Relaxed structures from a DFT study of N on O's site next to interstitial Cu in SiO2 (P3221)

They can include metastable forms, forms that only their symmetry keeps from distorting, and reference structures, such as a clean host or a free molecule. Many lattices were held, and may come from another functional. Learned potentials proposed many of the starting structures, and made any amorphous part.

A supercell with the defect (1 Cu, 1 N, 95 O and 48 Si atoms, charge +2, net moment 2 μB), relaxed in HSE06:
145
Lattice="-12.2981 4.2602 0 -2.4596 -12.7805 0 7.3788 4.2602 10.8321" pbc="T T T"
Si -6.097 -10.523 0.003
Si -10.964 -1.976 0.01
Si -6.053 -2.007 0.021
Si -8.5 2.243 0.026
Si -8.478 -6.341 0.078
Si -3.616 -6.242 0.065
O -4.633 -10.231 0.612
O -11.958 -6.007 0.554
O -2.122 -6.007 0.601
O -9.508 -1.754 0.637
O -11.977 2.502 0.597
O -7.039 -6.158 0.742
O -4.594 -1.777 0.654
O -7.046 2.488 0.661
O -2.186 -10.865 1.054
O -11.983 -2.507 1.129
O -9.548 -6.834 1.17
O -7.061 -2.505 1.181
O -2.131 -2.506 1.164
O -4.594 1.746 1.194
O -9.517 1.783 1.186
O -4.558 -6.727 1.271
Si -3.63 -10.714 1.773
Si -11.007 -6.53 1.775
Si -1.138 -6.512 1.781
Si -8.516 -2.261 1.818
Si -3.584 -2.26 1.811
Si -10.995 2.001 1.777
Si -6.05 1.998 1.829
Si -6.02 -6.55 1.928
O -11.61 -7.888 2.382
O -1.669 -7.904 2.385
O -9.062 -3.634 2.45
O -11.485 0.591 2.383
O -1.659 0.675 2.421
O -4.104 -3.631 2.476
O -6.574 0.629 2.494
O -6.472 -7.925 2.629
O -10.938 -5.399 2.915
O -1.073 -5.406 2.943
O 1.305 -1.141 2.945
O -3.541 -9.628 2.955
O -5.996 -5.367 3.025
O -8.45 -1.145 2.98
O -3.502 -1.13 2.963
O -5.98 3.134 2.97
Si -2.59 -8.487 3.577
Si -10.014 -4.264 3.592
Si -0.12 -4.264 3.555
Si -5.03 -4.241 3.642
Si -7.543 0.015 3.621
Si -2.572 0.024 3.581
Si -10.066 4.281 3.562
Si -7.526 -8.538 3.686
O -3.517 -7.331 4.202
O -10.967 -3.13 4.223
O -1.036 -3.082 4.153
O -8.501 1.149 4.245
O 1.32 1.179 4.202
O -8.475 -7.386 4.277
O -5.927 -3.073 4.31
O -3.539 1.114 4.284
O -1.657 -9.095 4.742
O 0.783 -4.875 4.742
O -1.628 -0.587 4.743
O -9.131 3.664 4.724
O -9.094 -4.886 4.762
O -4.108 -4.845 4.819
O -6.629 -0.587 4.826
O -4.253 3.565 4.918
Si -1.109 -1.991 5.321
Si -8.559 -6.252 5.423
Si -3.604 -6.262 5.404
Si 1.273 -6.269 5.38
Si -6.131 -1.977 5.447
Si -8.61 2.295 5.364
Si 1.305 2.292 5.371
Si -3.661 2.185 5.471
O -9.555 -1.783 6.01
O 2.759 2.48 6.028
O -7.136 2.584 5.985
O -7.099 -5.997 6.057
O -2.166 -6.032 6.076
O 0.292 -1.773 6.064
O -2.255 2.417 6.194
O -4.725 -1.658 6.262
O -2.183 -2.554 6.413
O -4.638 -6.804 6.518
O 0.29 1.803 6.527
O 0.297 -6.747 6.568
O -7.115 -2.48 6.617
O 2.761 -2.469 6.584
O -4.723 1.607 6.617
O -7.088 6.026 6.594
Si -6.079 -6.546 7.177
Si -1.152 -6.519 7.228
Si -3.562 -2.391 7.153
Si -8.609 -2.288 7.198
Si 1.295 -2.256 7.23
Si 3.742 1.998 7.215
Si -6.175 2.13 7.152
Si -1.114 2.016 7.252
O -6.703 0.693 7.836
O -4.153 4.858 7.821
O -1.651 -7.897 7.891
O 3.201 -7.913 7.866
O -4.078 -3.699 7.879
O 0.806 -3.644 7.876
O 3.229 0.613 7.863
O -1.515 0.598 7.952
Cu -5.062 -0.227 8.15
O -5.966 -5.453 8.362
O -1.098 -5.377 8.368
O 3.736 -5.394 8.353
N -3.447 -1.104 8.357
O 1.349 -1.135 8.386
O -1.054 3.12 8.413
O 3.787 3.115 8.38
O -6.038 3.152 8.359
Si 2.267 -8.536 9.032
Si -5.038 -4.342 9.032
Si -0.15 -4.259 9.023
Si 4.633 -4.272 9.016
Si 2.299 -0.002 9.027
Si -5.069 4.284 9.01
Si -0.113 4.264 9.057
Si -2.382 0.041 9.165
O -5.972 -3.173 9.635
O 1.353 -7.379 9.675
O -1.074 -3.087 9.651
O -3.48 1.112 9.684
O 1.373 1.13 9.693
O -6.003 5.404 9.663
O -1.068 5.387 9.698
O 3.803 -3.188 9.797
O -6.395 -0.668 9.851
O -4.126 3.612 10.13
O -4.095 -4.897 10.197
O 0.744 -4.882 10.207
O 3.233 -0.658 10.172
O 0.813 3.638 10.215
O 5.682 3.635 10.18
O -1.569 -0.63 10.342
Si -6.029 -2.026 10.757
Si 6.227 2.265 10.823
